Relaxed surfaces of NiCo7 (Fm-3m)

Miller indices refer to the conventional cell with roughly a = 7.0 Å. A slab's termination, or an adsorbate's site, needn't be the most stable one. Unless it was free, the lattice is the bulk crystal's, which may come from another functional.

A (111) slab with H2O added as an adsorbate (Co63H2Ni9O, net moment 122.5 μB), relaxed in r2SCAN with the first 36 atoms held:
75
Lattice="0 8.5822 0 -7.4324 4.2911 0 0 0 24.1342" pbc="T T F"
Ni -2.477 1.43 5.788
Co 0 1.424 5.828
Co -6.199 3.579 5.828
Co -3.71 3.579 5.828
Co -1.245 3.579 5.828
Ni -4.955 5.721 5.788
Co -2.477 5.715 5.828
Ni 0 5.721 5.788
Co -6.188 7.87 5.828
Co -3.722 7.87 5.828
Co -1.233 7.87 5.828
Co -4.955 10.006 5.828
Co 0 0 7.773
Co -3.717 2.146 7.757
Co -1.238 2.146 7.757
Co -4.955 4.291 7.757
Co -2.477 4.291 7.773
Co 0 4.291 7.757
Co -6.194 6.437 7.757
Co -3.716 6.437 7.757
Co -1.239 6.437 7.757
Co -4.955 8.582 7.773
Co -2.477 8.582 7.757
Co -6.193 10.728 7.757
Co -1.239 0.715 9.806
Ni -4.955 2.861 9.806
Co -2.477 2.861 9.806
Ni 0 2.861 9.806
Co -6.194 5.006 9.806
Co -3.716 5.006 9.806
Co -1.239 5.006 9.806
Co -4.955 7.152 9.806
Ni -2.477 7.152 9.806
Co 0 7.152 9.806
Co -6.194 9.297 9.806
Co -3.716 9.297 9.806
Co -6.194 3.577 11.812
Co -3.715 3.574 11.812
Co -1.239 3.574 11.812
Co -7.431 5.72 11.812
Co -4.948 5.725 11.832
Co -2.477 5.722 11.818
Co -0.007 5.725 11.832
Co -6.193 7.868 11.813
Co -3.715 7.867 11.819
Co -1.24 7.867 11.818
Co -4.956 10.011 11.812
Co -2.477 10.005 11.834
Ni 0 0.001 13.832
Ni -2.478 4.289 13.829
Ni -4.955 8.583 13.832
Co -1.235 2.146 13.873
Co -4.955 4.288 13.87
Co 0 4.289 13.871
Co -6.195 6.439 13.871
Co -3.698 6.449 13.904
Co -1.258 6.449 13.905
Co -2.477 8.569 13.902
Co -6.192 10.73 13.87
Co -3.72 10.728 13.873
Co -1.22 0.722 15.798
Co -2.477 2.864 15.801
Co -6.195 5.004 15.805
Co -3.721 4.982 15.79
Co -1.233 4.983 15.79
Co -4.976 7.156 15.794
Co -6.192 9.295 15.805
Co -3.735 9.304 15.798
Co -7.41 11.446 15.793
Co -4.955 2.861 15.889
Co 0 2.86 15.889
Co -2.478 7.153 16.017
O -2.471 7.057 18.189
H -3.227 6.496 18.411
H -1.689 6.532 18.408

A (111) slab with H2O added as an adsorbate (Co63H2Ni9O, net moment 122.4 μB), relaxed in r2SCAN with the first 36 atoms held:
75
Lattice="0 8.5822 0 -7.4324 4.2911 0 0 0 24.1342" pbc="T T F"
Co -1.232 0.712 5.821
Co -4.955 2.861 5.762
Co -2.477 2.868 5.821
Co 0 2.861 5.762
Co -6.2 5.003 5.821
Co -3.71 5.003 5.821
Co -1.245 5.003 5.821
Co -4.955 7.159 5.821
Co -2.477 7.152 5.762
Co 0 7.159 5.821
Co -6.187 9.294 5.821
Co -3.723 9.294 5.821
Co -3.716 2.146 7.749
Co -1.239 2.146 7.749
Co -4.955 4.291 7.749
Co 0 4.291 7.749
Co -6.194 6.437 7.749
Co -3.716 6.437 7.749
Co -1.239 6.437 7.749
Co -2.477 8.582 7.749
Co -6.194 10.728 7.749
Ni 0 0 7.784
Ni -2.477 4.291 7.784
Ni -4.955 8.582 7.784
Co -2.477 1.43 9.806
Co 0 1.43 9.806
Co -6.194 3.576 9.806
Co -3.716 3.576 9.806
Co -1.239 3.576 9.806
Co -4.955 5.721 9.806
Co -2.477 5.721 9.806
Co 0 5.721 9.806
Co -6.194 7.867 9.806
Co -3.716 7.867 9.806
Co -1.239 7.867 9.806
Co -4.955 10.013 9.806
Co -2.477 2.859 11.813
Ni -0.001 2.861 11.822
Co -6.198 5.003 11.819
Co -3.72 5.008 11.813
Co -1.236 5.013 11.82
Co -4.955 7.147 11.812
Co -0.001 7.149 11.818
Ni -2.477 7.151 11.831
Co -6.194 9.297 11.813
Co -3.708 9.295 11.82
Co -1.241 9.297 11.818
Ni -4.954 11.44 11.823
Co -2.478 4.29 13.847
Co -4.955 8.58 13.847
Co -1.24 2.145 13.861
Co -4.955 4.289 13.862
Co 0 4.287 13.862
Co -6.193 6.435 13.861
Co -3.715 6.436 13.867
Co -1.24 6.451 13.897
Co -2.465 8.572 13.898
Co -0.013 8.573 13.873
Co -6.192 10.725 13.86
Co -3.717 10.727 13.864
Ni -2.483 1.45 15.829
Co -6.184 3.576 15.787
Co -3.715 3.576 15.802
Co -1.243 3.577 15.8
Co -7.425 5.729 15.785
Ni -4.959 5.717 15.838
Co -2.484 5.692 15.792
Co -6.192 7.865 15.802
Co -3.742 7.872 15.794
Ni -7.416 9.994 15.826
Co -4.955 10.006 15.8
Co -1.235 7.868 15.914
O -1.273 7.825 18.117
H -0.503 7.287 18.349
H -1.05 8.727 18.381

A (111) slab with H2O added as an adsorbate (Co63H2Ni9O, net moment 122.4 μB), relaxed in r2SCAN with the first 36 atoms held:
75
Lattice="0 8.5822 0 -7.4324 4.2911 0 0 0 24.1342" pbc="T T F"
Co -1.232 0.712 5.821
Co -4.955 2.861 5.762
Co -2.477 2.868 5.821
Co 0 2.861 5.762
Co -6.2 5.003 5.821
Co -3.71 5.003 5.821
Co -1.245 5.003 5.821
Co -4.955 7.159 5.821
Co -2.477 7.152 5.762
Co 0 7.159 5.821
Co -6.187 9.294 5.821
Co -3.723 9.294 5.821
Co -3.716 2.146 7.749
Co -1.239 2.146 7.749
Co -4.955 4.291 7.749
Co 0 4.291 7.749
Co -6.194 6.437 7.749
Co -3.716 6.437 7.749
Co -1.239 6.437 7.749
Co -2.477 8.582 7.749
Co -6.194 10.728 7.749
Ni 0 0 7.784
Ni -2.477 4.291 7.784
Ni -4.955 8.582 7.784
Co -2.477 1.43 9.806
Co 0 1.43 9.806
Co -6.194 3.576 9.806
Co -3.716 3.576 9.806
Co -1.239 3.576 9.806
Co -4.955 5.721 9.806
Co -2.477 5.721 9.806
Co 0 5.721 9.806
Co -6.194 7.867 9.806
Co -3.716 7.867 9.806
Co -1.239 7.867 9.806
Co -4.955 10.013 9.806
Co -1.241 0.716 11.813
Ni -4.955 2.866 11.831
Co -2.477 2.857 11.813
Co -6.192 5.008 11.817
Co -3.719 5.007 11.816
Co -1.237 5.007 11.812
Ni -7.428 7.149 11.831
Co -4.956 7.149 11.816
Ni -2.483 7.149 11.83
Co -0.001 7.15 11.814
Co -6.196 9.3 11.813
Co -3.715 9.298 11.812
Co -2.475 4.287 13.839
Co -4.958 8.587 13.84
Co -0.004 8.58 13.848
Co -1.235 2.145 13.868
Co -4.957 4.311 13.893
Co -0.001 4.288 13.865
Co -6.178 6.425 13.894
Co -3.736 6.425 13.889
Co -1.243 6.437 13.864
Co -2.48 8.579 13.863
Co -6.193 10.732 13.868
Co -3.72 10.729 13.864
Co -0.019 1.423 15.795
Co -3.697 3.564 15.785
Co -1.245 3.581 15.802
Co -2.46 5.715 15.787
Ni -0.002 5.721 15.84
Co -6.194 7.89 15.787
Co -3.713 7.886 15.785
Co -1.238 7.868 15.8
Co -4.953 10.005 15.802
Ni -2.479 10.012 15.84
Co -6.209 12.145 15.794
Ni -4.959 5.719 15.965
O -4.926 5.732 18.149
H -4.1 5.28 18.37
H -4.777 6.66 18.374

A (111) slab with NH3 added as an adsorbate (Co63H3NNi9, net moment 122.3 μB), relaxed in r2SCAN with the first 36 atoms held:
76
Lattice="0 8.5822 0 -7.4324 4.2911 0 0 0 24.1342" pbc="T T F"
Ni -2.477 1.43 5.788
Co 0 1.424 5.828
Co -6.199 3.579 5.828
Co -3.71 3.579 5.828
Co -1.245 3.579 5.828
Ni -4.955 5.721 5.788
Co -2.477 5.715 5.828
Ni 0 5.721 5.788
Co -6.188 7.87 5.828
Co -3.722 7.87 5.828
Co -1.233 7.87 5.828
Co -4.955 10.006 5.828
Co 0 0 7.773
Co -3.717 2.146 7.757
Co -1.238 2.146 7.757
Co -4.955 4.291 7.757
Co -2.477 4.291 7.773
Co 0 4.291 7.757
Co -6.194 6.437 7.757
Co -3.716 6.437 7.757
Co -1.239 6.437 7.757
Co -4.955 8.582 7.773
Co -2.477 8.582 7.757
Co -6.193 10.728 7.757
Co -1.239 0.715 9.806
Ni -4.955 2.861 9.806
Co -2.477 2.861 9.806
Ni 0 2.861 9.806
Co -6.194 5.006 9.806
Co -3.716 5.006 9.806
Co -1.239 5.006 9.806
Co -4.955 7.152 9.806
Ni -2.477 7.152 9.806
Co 0 7.152 9.806
Co -6.194 9.297 9.806
Co -3.716 9.297 9.806
Co -2.486 1.435 11.833
Co -0.002 1.43 11.812
Co -6.193 3.575 11.817
Co -3.717 3.575 11.817
Co -1.238 3.578 11.812
Co -4.955 5.712 11.833
Co -2.476 5.721 11.812
Co -6.192 7.866 11.812
Co -3.717 7.866 11.812
Co -1.239 7.869 11.812
Co -7.424 10.017 11.833
Co -4.955 10.014 11.817
Ni -0.001 0 13.828
Ni -2.477 4.291 13.828
Ni -4.955 8.581 13.828
Co -1.237 2.149 13.869
Co -3.735 2.157 13.904
Co -4.955 4.269 13.904
Co -6.197 6.437 13.869
Co -3.712 6.437 13.869
Co -1.241 6.44 13.869
Co -7.431 8.579 13.869
Co -2.479 8.579 13.869
Co -6.174 10.739 13.904
Co -1.237 0.714 15.8
Co -2.457 2.869 15.79
Co -6.211 5.019 15.79
Co -3.699 5.019 15.79
Co -1.24 5.006 15.8
Co -4.955 7.153 15.8
Co -0.02 7.161 15.79
Co -6.196 9.276 15.79
Co -3.714 9.276 15.79
Co 0 2.861 15.895
Co -2.477 7.152 15.895
Co -4.955 2.861 16.072
N -4.955 2.861 18.164
H -4.133 2.386 18.52
H -4.955 3.81 18.52
H -5.777 10.968 18.52

A (111) slab with NH3 added as an adsorbate (Co63H3NNi9, net moment 122.3 μB), relaxed in r2SCAN with the first 36 atoms held:
76
Lattice="0 8.5822 0 -7.4324 4.2911 0 0 0 24.1342" pbc="T T F"
Co -1.232 0.712 5.821
Co -4.955 2.861 5.762
Co -2.477 2.868 5.821
Co 0 2.861 5.762
Co -6.2 5.003 5.821
Co -3.71 5.003 5.821
Co -1.245 5.003 5.821
Co -4.955 7.159 5.821
Co -2.477 7.152 5.762
Co 0 7.159 5.821
Co -6.187 9.294 5.821
Co -3.723 9.294 5.821
Co -3.716 2.146 7.749
Co -1.239 2.146 7.749
Co -4.955 4.291 7.749
Co 0 4.291 7.749
Co -6.194 6.437 7.749
Co -3.716 6.437 7.749
Co -1.239 6.437 7.749
Co -2.477 8.582 7.749
Co -6.194 10.728 7.749
Ni 0 0 7.784
Ni -2.477 4.291 7.784
Ni -4.955 8.582 7.784
Co -2.477 1.43 9.806
Co 0 1.43 9.806
Co -6.194 3.576 9.806
Co -3.716 3.576 9.806
Co -1.239 3.576 9.806
Co -4.955 5.721 9.806
Co -2.477 5.721 9.806
Co 0 5.721 9.806
Co -6.194 7.867 9.806
Co -3.716 7.867 9.806
Co -1.239 7.867 9.806
Co -4.955 10.013 9.806
Co -1.239 0.717 11.818
Ni -4.953 2.859 11.823
Co -2.475 2.86 11.813
Ni 0 2.863 11.822
Co -6.197 5.004 11.82
Co -3.719 5.009 11.811
Co -1.235 5.017 11.821
Co -4.954 7.148 11.811
Ni -2.475 7.153 11.83
Co -6.193 9.3 11.812
Co -3.705 9.296 11.821
Co -7.431 11.442 11.818
Co -2.476 4.292 13.842
Co -4.954 8.584 13.842
Co -3.715 2.147 13.862
Co -1.237 2.148 13.859
Co -4.953 4.293 13.861
Co -6.191 6.438 13.861
Co -3.714 6.438 13.86
Co -1.237 6.458 13.9
Co -7.43 8.583 13.861
Co -2.458 8.574 13.9
Co -0.014 8.574 13.881
Co -6.191 10.729 13.859
Ni -2.482 1.455 15.825
Co -6.178 3.577 15.786
Co -3.712 3.58 15.803
Co -1.243 3.584 15.798
Co -7.424 5.736 15.785
Ni -4.956 5.722 15.839
Co -2.485 5.695 15.784
Co -6.189 7.87 15.803
Co -3.744 7.875 15.783
Ni -7.414 9.997 15.824
Co -4.951 10.005 15.798
Co -1.231 7.872 15.968
N -1.25 7.854 18.08
H -1.233 6.904 18.436
H -2.084 8.31 18.435
H -0.441 8.342 18.451

A (111) slab with NH3 added as an adsorbate (Co63H3NNi9, net moment 122.3 μB), relaxed in r2SCAN with the first 36 atoms held:
76
Lattice="0 8.5822 0 -7.4324 4.2911 0 0 0 24.1342" pbc="T T F"
Co -1.232 0.712 5.821
Co -4.955 2.861 5.762
Co -2.477 2.868 5.821
Co 0 2.861 5.762
Co -6.2 5.003 5.821
Co -3.71 5.003 5.821
Co -1.245 5.003 5.821
Co -4.955 7.159 5.821
Co -2.477 7.152 5.762
Co 0 7.159 5.821
Co -6.187 9.294 5.821
Co -3.723 9.294 5.821
Co -3.716 2.146 7.749
Co -1.239 2.146 7.749
Co -4.955 4.291 7.749
Co 0 4.291 7.749
Co -6.194 6.437 7.749
Co -3.716 6.437 7.749
Co -1.239 6.437 7.749
Co -2.477 8.582 7.749
Co -6.194 10.728 7.749
Ni 0 0 7.784
Ni -2.477 4.291 7.784
Ni -4.955 8.582 7.784
Co -2.477 1.43 9.806
Co 0 1.43 9.806
Co -6.194 3.576 9.806
Co -3.716 3.576 9.806
Co -1.239 3.576 9.806
Co -4.955 5.721 9.806
Co -2.477 5.721 9.806
Co 0 5.721 9.806
Co -6.194 7.867 9.806
Co -3.716 7.867 9.806
Co -1.239 7.867 9.806
Co -4.955 10.013 9.806
Co -1.24 0.715 11.812
Ni -4.955 2.869 11.832
Co -2.477 2.859 11.812
Co -6.191 5.008 11.814
Co -3.719 5.008 11.814
Co -1.237 5.006 11.812
Ni -7.426 7.148 11.832
Co -4.955 7.149 11.814
Ni -2.484 7.148 11.832
Co -0.001 7.15 11.812
Co -6.195 9.299 11.812
Co -3.715 9.299 11.812
Co -2.473 4.289 13.839
Co -4.955 8.587 13.839
Co -0.004 8.58 13.839
Co -3.719 2.15 13.863
Co -1.234 2.146 13.863
Co -4.955 4.314 13.893
Co -6.174 6.425 13.893
Co -3.736 6.425 13.893
Co -1.243 6.437 13.863
Co -7.43 8.578 13.863
Co -2.48 8.578 13.863
Co -6.191 10.732 13.863
Ni -2.477 1.43 15.841
Co -0.021 1.421 15.784
Co -3.697 3.562 15.784
Co -1.241 3.577 15.799
Co -2.456 5.712 15.784
Ni 0 5.721 15.841
Co -6.196 7.89 15.784
Co -3.714 7.89 15.784
Co -1.236 7.868 15.799
Co -4.955 10.01 15.799
Co -6.213 12.145 15.784
Ni -4.955 5.721 16.04
N -4.955 5.721 18.088
H -4.955 4.773 18.448
H -5.777 6.196 18.448
H -4.133 6.196 18.448
